Relaxed crystal structures

OsP4 (P21/c), relaxed in r2SCAN:
{"group": "P2_1/c", "cell": {"a": 4.736, "b": 14.111, "c": 7.258, "beta": 100.93}, "sites": [["Os", "2a", 0, 0, 0], ["Os", "4e", 0.1372, 0.1703, 0.3909], ["P", "4e", 0.0899, 0.7247, 0.8575], ["P", "4e", 0.2084, 0.5531, 0.247], ["P", "4e", 0.2746, 0.6151, 0.6943], ["P", "4e", 0.3511, 0.1079, 0.1506], ["P", "4e", 0.3771, 0.0539, 0.5786], ["P", "4e", 0.4939, 0.2168, 0.9802]]}

RuP4 (P21/c), relaxed in r2SCAN:
{"group": "P2_1/c", "cell": {"a": 4.743, "b": 14.062, "c": 7.237, "beta": 101.14}, "sites": [["Ru", "2a", 0, 0, 0], ["Ru", "4e", 0.1368, 0.1698, 0.3867], ["P", "4e", 0.0903, 0.7248, 0.8612], ["P", "4e", 0.2096, 0.5527, 0.2477], ["P", "4e", 0.2733, 0.6154, 0.6971], ["P", "4e", 0.3529, 0.1081, 0.1483], ["P", "4e", 0.3752, 0.0539, 0.5767], ["P", "4e", 0.494, 0.2165, 0.9754]]}

RuAs4 (P21/c), relaxed in r2SCAN:
{"group": "P2_1/c", "cell": {"a": 5.063, "b": 15.113, "c": 7.723, "beta": 101.53}, "sites": [["Ru", "2a", 0, 0, 0], ["Ru", "4e", 0.1416, 0.1701, 0.3791], ["As", "4e", 0.0644, 0.725, 0.8648], ["As", "4e", 0.1929, 0.5547, 0.2507], ["As", "4e", 0.2602, 0.6127, 0.6955], ["As", "4e", 0.3432, 0.1073, 0.1443], ["As", "4e", 0.3669, 0.0554, 0.5708], ["As", "4e", 0.4957, 0.2198, 0.9676]]}

FeAs4 (P21/c), relaxed in r2SCAN:
{"group": "P2_1/c", "cell": {"a": 4.978, "b": 14.743, "c": 7.511, "beta": 101.93}, "sites": [["Fe", "2a", 0, 0, 0], ["Fe", "4e", 0.1467, 0.1693, 0.3735], ["As", "4e", 0.0506, 0.7251, 0.868], ["As", "4e", 0.1829, 0.5551, 0.2538], ["As", "4e", 0.2513, 0.6106, 0.6944], ["As", "4e", 0.3378, 0.1064, 0.1416], ["As", "4e", 0.3617, 0.0574, 0.5657], ["As", "4e", 0.4946, 0.2227, 0.961]]}
